Relaxed structures: Pnma PtSi(011) on Pm-3m YPt3(100)

3 cells of PtSi(011) on 7 of YPt3(100), with [1-11] along [012]; the film is strained by +2.5% and −2.3% in the plane and +0.0% along its normal. The learned potential PET-MAD placed the film on the substrate, for up to three pairs of terminations. DFT then relaxed up to 6 Å on each side of the interface, with the rest of the substrate held and the rest of the film rigid, and the same atoms of each slab alone.

The interface (111 Pt, 48 Si and 21 Y atoms), relaxed in r2SCAN+rVV10:
180
Lattice="4.0882 8.1764 0 -12.2647 4.0882 0 0 0 38.4" pbc="T T F"
Y -0.002 0.001 7.67
Y -8.178 4.089 7.67
Y -4.09 4.089 7.67
Y -0.001 4.089 7.67
Y -8.178 8.177 7.67
Y -4.09 8.177 7.67
Y -0.001 8.177 7.67
Pt -6.135 2.045 7.978
Pt -2.047 2.045 7.978
Pt -10.223 6.133 7.978
Pt -6.135 6.133 7.978
Pt -2.047 6.133 7.978
Pt 2.041 6.133 7.978
Pt -6.135 10.222 7.978
Pt -4.088 2.045 9.863
Pt 0 2.045 9.863
Pt -10.221 4.091 9.861
Pt -6.133 4.091 9.861
Pt -2.045 4.091 9.861
Pt 2.043 4.091 9.861
Pt -8.176 6.134 9.863
Pt -4.088 6.134 9.863
Pt 0 6.134 9.863
Pt -6.133 8.179 9.861
Pt -2.045 8.179 9.861
Pt 2.043 8.179 9.861
Pt -8.176 10.222 9.863
Pt -4.088 10.222 9.863
Y 0 0 11.922
Pt -6.132 2.047 11.946
Pt -2.043 2.046 11.946
Y -8.177 4.088 11.922
Y -4.088 4.088 11.922
Y 0 4.088 11.922
Pt -10.22 6.135 11.946
Pt -6.132 6.135 11.946
Pt -2.043 6.135 11.946
Pt 2.045 6.135 11.946
Y -8.177 8.177 11.922
Y -4.088 8.177 11.922
Y 0 8.177 11.922
Pt -6.132 10.223 11.946
Pt 0.001 2.049 13.969
Pt -4.087 2.051 13.959
Pt -10.234 4.092 13.97
Pt -6.14 4.091 13.975
Pt -2.035 4.09 13.972
Pt -8.181 6.132 13.976
Pt -4.096 6.141 13.978
Pt 0.011 6.137 13.956
Pt -10.213 8.175 13.97
Pt -6.145 8.172 13.992
Pt -2.059 8.178 13.968
Pt 2.06 8.189 13.96
Pt -8.169 10.224 13.975
Pt -4.108 10.205 13.958
Pt -2.031 2.064 16
Y -8.206 4.035 15.968
Y -12.243 4.124 16.035
Y -4.096 4.074 16.006
Y 0.034 4.108 15.994
Pt -10.236 6.136 16.036
Pt -6.143 6.122 16.018
Pt -2.036 6.138 15.958
Pt 2.068 6.185 15.987
Y -8.219 8.168 16.02
Y -4.093 8.197 16.041
Y -0.002 8.194 15.975
Pt -6.168 10.194 16.04
Pt -2.058 10.198 15.985
Pt -8.259 6.063 18.02
Pt -4.115 2.039 18.143
Pt -6.181 3.978 18.053
Pt -2.017 4.147 18.054
Pt 0.193 6.118 18.054
Pt -3.998 6.16 18.065
Pt -1.965 8.111 18.123
Pt 2.035 8.191 18.064
Pt -8.33 10.214 18.141
Pt 0.024 2.106 18.235
Pt -10.215 4.138 18.164
Pt -6.209 8.317 18.181
Pt -4.309 10.302 18.183
Pt 1.991 4.039 18.253
Si -6.117 6.071 18.968
Si -2.087 2.196 19.31
Si -2.306 10.058 19.314
Si -1.72 6.104 19.371
Si -8.108 12.174 19.436
Si -8.244 8.146 19.52
Pt -6.58 10.218 20.408
Pt 0.141 4.644 20.518
Pt -5.171 3.344 20.694
Pt -8.717 5.971 20.718
Pt -3.376 7.209 20.698
Pt 2.162 8.521 20.829
Pt -8.011 3.059 20.934
Pt -2.637 4.362 20.894
Pt 2.841 5.765 20.884
Pt -0.772 8.624 20.865
Pt 0.604 1.77 20.993
Pt -6.209 7.309 20.954
Si -10.118 4.106 21.518
Si 0.619 6.746 21.493
Si -4.751 5.477 21.637
Si -10.142 7.682 21.602
Si -4.645 9.076 21.564
Si -3.305 2.158 21.697
Si -0.881 4.604 22.632
Si -7.646 10.117 22.554
Si -6.324 3.288 22.706
Si -2.297 7.862 22.655
Si -0.929 1.038 22.812
Si -7.753 6.5 22.756
Pt 0.491 2.865 23.621
Pt -8.325 4.235 23.587
Pt -2.874 5.58 23.58
Pt 2.592 6.941 23.582
Pt -6.34 8.347 23.598
Pt -0.891 9.641 23.609
Pt -11.142 4.125 23.822
Pt -0.283 6.815 23.843
Pt -2.366 2.711 23.933
Pt -5.717 5.51 23.92
Pt -9.178 8.175 23.894
Pt -3.737 9.546 23.866
Si -4.395 3.674 24.739
Si 1.06 5.041 24.728
Si -9.73 5.934 24.713
Si -4.275 7.311 24.703
Si 1.142 8.612 24.72
Si -5.762 10.492 24.728
Si -0.533 2.847 25.781
Si -7.479 4.675 25.789
Si -2.028 6.038 25.789
Si 3.423 7.401 25.789
Si -7.346 8.298 25.781
Si -1.895 9.66 25.781
Pt -2.577 3.791 26.645
Pt -9.391 9.242 26.645
Pt -3.94 10.605 26.645
Pt -11.491 5.118 26.666
Pt -6.04 6.48 26.666
Pt -0.589 7.843 26.666
Pt -2.05 0.929 26.928
Pt -5.444 3.668 26.932
Pt 0.007 5.031 26.932
Pt -8.864 6.38 26.928
Pt -3.413 7.743 26.928
Pt -6.806 10.482 26.932
Si -4.058 1.887 27.806
Si 1.393 3.25 27.806
Si -9.465 4.126 27.788
Si -4.014 5.488 27.788
Si 1.437 6.851 27.788
Si -5.421 8.701 27.806
Si -0.259 1.096 28.94
Si -7.141 2.93 28.934
Si -1.69 4.293 28.934
Si -7.073 6.547 28.94
Si -1.622 7.91 28.94
Si -8.504 9.744 28.934
Pt -2.329 2.047 29.667
Pt -5.654 4.761 29.682
Pt -0.203 6.124 29.682
Pt -9.143 7.498 29.667
Pt -3.692 8.86 29.667
Pt -7.017 11.575 29.682
Pt -5.125 1.956 29.927
Pt 0.326 3.319 29.927
Pt -8.539 4.695 29.898
Pt -3.088 6.058 29.898
Pt 2.363 7.42 29.898
Pt -6.488 8.77 29.927
Si -3.626 3.801 30.71
Si 1.825 5.164 30.71
Si -10.603 5.591 30.742
Si -5.152 6.954 30.742
Si 0.299 8.316 30.742
Si -4.989 10.615 30.71

The strained slab of Pnma PtSi(011) alone (48 Pt and 48 Si atoms), relaxed in r2SCAN+rVV10:
96
Lattice="4.0882 8.1764 0 -12.2647 4.0882 0 0 0 24" pbc="T T F"
Si -1.351 2.714 6.44
Si -6.681 4.964 6.414
Si -1.23 6.327 6.414
Si -8.165 8.165 6.44
Si -2.714 9.528 6.44
Si -8.044 11.778 6.414
Pt -5.332 3.176 7.37
Pt 0.119 4.539 7.37
Pt -8.7 5.894 7.39
Pt -3.249 7.257 7.39
Pt 2.202 8.62 7.39
Pt -6.694 9.99 7.37
Pt 0.644 1.763 7.566
Pt -8.12 3.117 7.575
Pt -2.669 4.479 7.575
Pt 2.782 5.842 7.575
Pt -6.17 7.214 7.566
Pt -0.719 8.577 7.566
Si -3.295 2.219 8.274
Si -10.197 4.063 8.267
Si -4.747 5.425 8.267
Si 0.704 6.788 8.267
Si -10.109 7.67 8.274
Si -4.658 9.033 8.274
Si -0.947 1.056 9.458
Si -6.414 3.269 9.454
Si -0.963 4.632 9.454
Si -7.761 6.507 9.458
Si -2.31 7.87 9.458
Si -7.777 10.083 9.454
Pt 0.446 2.875 10.348
Pt -8.384 4.264 10.346
Pt -2.933 5.627 10.346
Pt 2.518 6.989 10.346
Pt -6.368 8.326 10.348
Pt -0.917 9.689 10.348
Pt -2.416 2.756 10.566
Pt -11.206 4.147 10.565
Pt -5.755 5.51 10.565
Pt -0.304 6.872 10.565
Pt -9.229 8.207 10.566
Pt -3.778 9.57 10.566
Si -9.788 5.966 11.445
Si -4.337 7.329 11.445
Si 1.114 8.692 11.445
Si -4.424 3.71 11.458
Si 1.027 5.072 11.458
Si -5.787 10.523 11.458
Si -0.559 2.879 12.512
Si -7.505 4.708 12.521
Si -2.054 6.07 12.521
Si 3.397 7.433 12.521
Si -7.372 8.33 12.512
Si -1.921 9.693 12.512
Pt -2.603 3.823 13.377
Pt -11.517 5.15 13.397
Pt -6.066 6.513 13.397
Pt -0.615 7.875 13.397
Pt -9.417 9.274 13.377
Pt -3.966 10.637 13.377
Pt -2.076 0.962 13.659
Pt -5.47 3.701 13.663
Pt -0.019 5.063 13.663
Pt -8.89 6.413 13.659
Pt -3.439 7.775 13.659
Pt -6.832 10.514 13.663
Si -4.084 1.92 14.538
Si 1.367 3.282 14.538
Si -9.492 4.158 14.52
Si -4.04 5.521 14.52
Si 1.41 6.883 14.52
Si -5.447 8.733 14.538
Si -0.285 1.128 15.671
Si -7.167 2.963 15.666
Si -1.716 4.325 15.666
Si -7.099 6.579 15.671
Si -1.648 7.942 15.671
Si -8.53 9.777 15.666
Pt -2.356 2.079 16.399
Pt -5.68 4.793 16.414
Pt -0.229 6.156 16.414
Pt -9.169 7.53 16.399
Pt -3.718 8.893 16.399
Pt -7.043 11.607 16.414
Pt -8.565 4.727 16.629
Pt -3.114 6.09 16.629
Pt 2.337 7.453 16.629
Pt -5.151 1.989 16.658
Pt 0.3 3.352 16.658
Pt -6.514 8.803 16.658
Si -3.652 3.833 17.442
Si 1.799 5.196 17.442
Si -5.015 10.647 17.442
Si -10.629 5.623 17.474
Si -5.179 6.986 17.474
Si 0.273 8.349 17.474

The interface (111 Pt, 48 Si and 21 Y atoms), relaxed in r2SCAN+rVV10:
180
Lattice="4.0882 8.1764 0 -12.2647 4.0882 0 0 0 38.4" pbc="T T F"
Pt -4.09 2.045 7.693
Pt -0.002 2.045 7.693
Pt -10.221 4.087 7.693
Pt -6.133 4.087 7.693
Pt -2.045 4.087 7.693
Pt 2.044 4.087 7.693
Pt -8.178 6.133 7.693
Pt -4.09 6.133 7.693
Pt -0.002 6.133 7.693
Pt -6.133 8.175 7.693
Pt -2.045 8.175 7.693
Pt 2.044 8.175 7.693
Pt -8.178 10.221 7.693
Pt -4.09 10.221 7.693
Y 0.001 0 9.644
Y -8.176 4.088 9.644
Y -4.088 4.088 9.644
Y 0.001 4.088 9.644
Y -8.176 8.177 9.644
Y -4.087 8.177 9.644
Y 0.001 8.177 9.644
Pt -6.133 2.044 9.665
Pt -2.045 2.044 9.665
Pt -10.222 6.133 9.665
Pt -6.133 6.133 9.665
Pt -2.045 6.133 9.665
Pt 2.043 6.133 9.665
Pt -6.133 10.221 9.665
Pt -4.089 2.044 11.696
Pt -0.001 2.044 11.696
Pt -10.222 4.086 11.696
Pt -6.133 4.086 11.696
Pt -2.045 4.086 11.696
Pt 2.043 4.086 11.696
Pt -8.177 6.132 11.696
Pt -4.089 6.132 11.696
Pt -0.001 6.132 11.696
Pt -6.133 8.174 11.696
Pt -2.045 8.174 11.696
Pt 2.043 8.174 11.696
Pt -8.177 10.22 11.696
Pt -4.089 10.22 11.696
Y -0.048 0.022 13.73
Y -4.055 4.047 13.714
Y -8.182 4.108 13.678
Pt -6.138 6.12 13.676
Pt -2.023 6.111 13.749
Pt -10.229 6.16 13.729
Y -4.078 8.142 13.663
Y -8.212 8.214 13.71
Pt -6.15 10.239 13.7
Pt -2.014 10.2 13.688
Pt -2.04 2.032 13.778
Y 0.001 4.092 13.772
Pt 2.036 6.141 13.765
Y 0.039 8.162 13.762
Pt -4.054 10.173 15.592
Pt -6.109 4.061 15.69
Pt -10.283 4.151 15.691
Pt -4.144 6.079 15.7
Pt -8.159 6.188 15.688
Pt -6.153 8.178 15.659
Pt -2.022 8.157 15.723
Pt -8.192 10.314 15.823
Pt -4.12 2.016 15.89
Pt 0.007 2.062 15.894
Pt -2.046 3.999 15.86
Pt 2.045 4.147 15.861
Pt 0.029 6.102 15.911
Pt 2.039 8.18 15.928
Y -8.195 3.983 17.502
Y -4.12 8.134 17.584
Pt -6.026 10.234 17.619
Pt -2.145 6.064 17.666
Y -4.273 4.189 17.832
Pt -9.956 6.222 17.769
Pt -6.301 6.17 17.794
Y -8.011 8.351 17.805
Pt -2.203 1.924 17.921
Pt 2.078 6.22 17.948
Pt -2.162 10.236 17.852
Y -0.069 4.005 18.003
Y -11.956 4.243 18.005
Y -0.28 8.119 17.958
Si -8.152 5.873 19.467
Si -4.756 10.055 19.613
Si -3.061 6.584 19.715
Si 2.112 8.138 19.688
Si 2.236 4.62 19.821
Si -3.108 2.772 19.973
Pt -7.149 3.714 20.323
Pt -2.676 8.974 20.437
Pt -0.906 2.191 20.549
Pt -10.397 6.392 20.511
Pt -5.14 7.575 20.485
Pt -8.517 10.497 20.488
Pt -1.741 4.878 20.642
Pt -9.939 3.555 20.877
Pt -4.522 4.678 20.872
Pt 0.801 6.209 20.92
Pt -7.942 7.715 20.928
Pt 0.148 8.893 20.909
Si -12.014 4.478 21.532
Si -5.333 2.527 21.601
Si 0.37 3.942 21.6
Si -6.543 5.809 21.589
Si -1.36 7.127 21.587
Si -6.476 9.487 21.575
Si -8.188 3.677 22.573
Si -4.201 8.198 22.633
Si 2.689 6.369 22.666
Si -9.633 6.841 22.724
Si -2.81 4.937 22.763
Si -2.832 1.362 22.863
Pt -2.798 10.045 23.492
Pt -1.401 3.177 23.595
Pt -10.188 4.583 23.588
Pt -4.811 5.926 23.584
Pt 0.664 7.274 23.637
Pt -8.219 8.677 23.624
Pt -0.757 0.399 23.79
Pt -7.611 5.841 23.829
Pt -2.225 7.208 23.843
Pt -4.278 3.079 23.91
Pt 1.184 4.426 23.872
Pt -5.604 9.888 23.851
Si 0.659 2.186 24.702
Si -6.307 4.026 24.727
Si -0.835 5.409 24.718
Si -6.18 7.66 24.701
Si -0.788 8.993 24.718
Si -7.626 10.85 24.718
Si -2.415 3.19 25.773
Si -9.361 5.018 25.782
Si -3.91 6.381 25.782
Si 1.541 7.744 25.782
Si -9.229 8.641 25.773
Si -3.778 10.004 25.773
Pt -4.459 4.134 26.638
Pt 0.992 5.497 26.638
Pt -5.822 10.948 26.638
Pt -1.109 1.373 26.658
Pt -7.923 6.823 26.658
Pt -2.471 8.186 26.658
Pt -7.326 4.011 26.925
Pt -1.875 5.374 26.925
Pt -10.746 6.723 26.921
Pt -5.295 8.086 26.921
Pt 0.156 9.449 26.921
Pt -8.689 10.825 26.925
Si -5.941 2.23 27.799
Si -0.49 3.593 27.799
Si -11.348 4.469 27.781
Si -5.897 5.831 27.781
Si -0.446 7.194 27.781
Si -7.303 9.044 27.799
Si -2.141 1.439 28.933
Si -9.023 3.273 28.927
Si -3.572 4.636 28.927
Si 1.879 5.999 28.927
Si -8.955 6.89 28.933
Si -3.504 8.253 28.933
Pt -4.212 2.39 29.66
Pt 1.239 3.752 29.66
Pt -7.537 5.104 29.675
Pt -2.086 6.467 29.675
Pt 3.365 7.829 29.675
Pt -5.575 9.203 29.66
Pt -1.556 3.662 29.919
Pt -10.421 5.038 29.89
Pt -4.97 6.401 29.89
Pt 0.481 7.764 29.89
Pt -8.37 9.113 29.919
Pt -2.919 10.476 29.919
Si -0.221 1.846 30.735
Si -5.508 4.144 30.703
Si -0.057 5.507 30.703
Si -7.035 7.297 30.735
Si -1.584 8.66 30.735
Si -6.871 10.958 30.703
